Relaxed surfaces of Ti2IrGa3 (P63/mmc)

Miller indices refer to the conventional cell with roughly a = 4.3 Å, c = 11.5 Å. A slab's termination, or an adsorbate's site, needn't be the most stable one. Unless it was free, the lattice is the bulk crystal's, which may come from another functional.

A (11-20) slab (24 Ga, 8 Ir and 16 Ti atoms), relaxed in r2SCAN:
48
Lattice="7.4597 0 0 0 11.5048 0 0 0 21.1799" pbc="T T F"
Ga 1.232 2.876 7.077
Ga 6.226 8.629 7.077
Ga 6.091 0.291 7.229
Ga 6.091 5.462 7.229
Ga 1.367 6.043 7.229
Ga 1.367 11.214 7.229
Ti 3.642 1.552 7.458
Ir 6.113 2.876 7.465
Ti 3.642 4.2 7.458
Ti 3.816 7.305 7.46
Ir 1.345 8.629 7.464
Ti 3.816 9.953 7.46
Ti 7.438 1.533 9.359
Ti 7.438 4.219 9.359
Ti 0.02 7.285 9.359
Ti 0.02 9.972 9.359
Ir 2.43 2.876 9.49
Ir 5.027 8.629 9.492
Ga 2.484 0.316 9.563
Ga 4.903 2.876 9.585
Ga 2.484 5.436 9.563
Ga 4.974 6.068 9.564
Ga 2.554 8.629 9.585
Ga 4.974 11.19 9.564
Ga 6.215 0.315 11.616
Ga 1.176 2.876 11.595
Ga 6.215 5.437 11.616
Ga 1.246 6.068 11.617
Ga 6.287 8.629 11.595
Ga 1.246 11.189 11.617
Ir 6.163 2.876 11.688
Ir 1.3 8.629 11.69
Ti 3.71 1.533 11.821
Ti 3.71 4.219 11.821
Ti 3.752 7.286 11.821
Ti 3.752 9.971 11.821
Ti 7.373 1.552 13.72
Ir 2.385 2.876 13.716
Ti 7.373 4.2 13.72
Ti 0.088 7.304 13.722
Ir 5.077 8.629 13.715
Ti 0.088 9.953 13.722
Ga 2.363 0.291 13.951
Ga 2.363 5.462 13.951
Ga 5.098 6.043 13.951
Ga 5.098 11.214 13.951
Ga 4.964 2.876 14.103
Ga 2.498 8.629 14.103

A (11-20) slab with OH added as an adsorbate (24 Ga, 1 H, 8 Ir, 1 O and 16 Ti atoms, net moment 0.8 μB), relaxed in r2SCAN with the first 24 atoms held:
50
Lattice="7.4597 0 0 0 11.5048 0 0 0 21.1799" pbc="T T F"
Ga 1.232 2.876 5.827
Ga 6.226 8.629 5.827
Ga 6.091 0.291 5.979
Ga 6.091 5.462 5.979
Ga 1.367 6.043 5.979
Ga 1.367 11.214 5.979
Ti 3.642 1.552 6.208
Ir 6.113 2.876 6.215
Ti 3.642 4.2 6.208
Ti 3.816 7.305 6.21
Ir 1.345 8.629 6.214
Ti 3.816 9.953 6.21
Ti 7.438 1.533 8.109
Ti 7.438 4.219 8.109
Ti 0.02 7.285 8.109
Ti 0.02 9.972 8.109
Ir 2.43 2.876 8.24
Ir 5.027 8.629 8.242
Ga 2.484 0.316 8.313
Ga 4.903 2.876 8.335
Ga 2.484 5.436 8.313
Ga 4.974 6.068 8.314
Ga 2.554 8.629 8.335
Ga 4.974 11.19 8.314
Ga 1.174 2.877 10.346
Ga 6.329 8.629 10.341
Ga 6.232 0.321 10.352
Ir 6.164 2.876 10.437
Ga 6.233 5.432 10.352
Ga 1.241 6.092 10.398
Ir 1.318 8.628 10.441
Ga 1.24 11.164 10.397
Ti 3.763 7.293 10.536
Ti 3.764 9.966 10.531
Ti 3.708 1.529 10.577
Ti 3.711 4.223 10.574
Ir 5.024 8.626 12.394
Ti 7.357 1.545 12.484
Ir 2.355 2.871 12.473
Ti 7.356 4.206 12.484
Ga 5.078 6.003 12.645
Ti 0.079 7.315 12.603
Ti 0.077 9.941 12.603
Ga 5.077 11.251 12.644
Ga 2.34 0.298 12.716
Ga 2.341 5.444 12.714
Ga 4.949 2.876 12.839
Ga 2.524 8.64 12.794
O 7.022 8.627 14.081
H 6.234 8.626 14.639

A (11-20) slab with OH added as an adsorbate (24 Ga, 1 H, 8 Ir, 1 O and 16 Ti atoms, net moment 0.3 μB), relaxed in r2SCAN with the first 24 atoms held:
50
Lattice="7.4597 0 0 0 11.5048 0 0 0 21.1799" pbc="T T F"
Ga 1.232 2.876 5.827
Ga 6.226 8.629 5.827
Ga 6.091 0.291 5.979
Ga 6.091 5.462 5.979
Ga 1.367 6.043 5.979
Ga 1.367 11.214 5.979
Ti 3.642 1.552 6.208
Ir 6.113 2.876 6.215
Ti 3.642 4.2 6.208
Ti 3.816 7.305 6.21
Ir 1.345 8.629 6.214
Ti 3.816 9.953 6.21
Ti 7.438 1.533 8.109
Ti 7.438 4.219 8.109
Ti 0.02 7.285 8.109
Ti 0.02 9.972 8.109
Ir 2.43 2.876 8.24
Ir 5.027 8.629 8.242
Ga 2.484 0.316 8.313
Ga 4.903 2.876 8.335
Ga 2.484 5.436 8.313
Ga 4.974 6.068 8.314
Ga 2.554 8.629 8.335
Ga 4.974 11.19 8.314
Ga 1.168 2.876 10.341
Ga 6.301 8.629 10.338
Ga 6.209 0.31 10.368
Ir 6.158 2.876 10.445
Ga 6.209 5.442 10.368
Ga 1.238 6.066 10.376
Ga 1.238 11.192 10.376
Ti 3.764 7.247 10.536
Ir 1.312 8.629 10.488
Ti 3.764 10.01 10.536
Ti 3.707 1.533 10.559
Ti 3.707 4.219 10.559
Ti 7.36 1.542 12.469
Ir 2.369 2.876 12.455
Ti 7.36 4.21 12.469
Ti 0.034 7.27 12.494
Ir 5.119 8.629 12.474
Ti 0.034 9.988 12.494
Ga 2.361 0.325 12.703
Ga 2.361 5.428 12.703
Ga 5.085 6.026 12.704
Ga 2.67 8.629 12.695
Ga 5.085 11.231 12.704
Ga 4.948 2.876 12.841
O 0.915 8.629 13.841
H 0.925 8.629 14.803
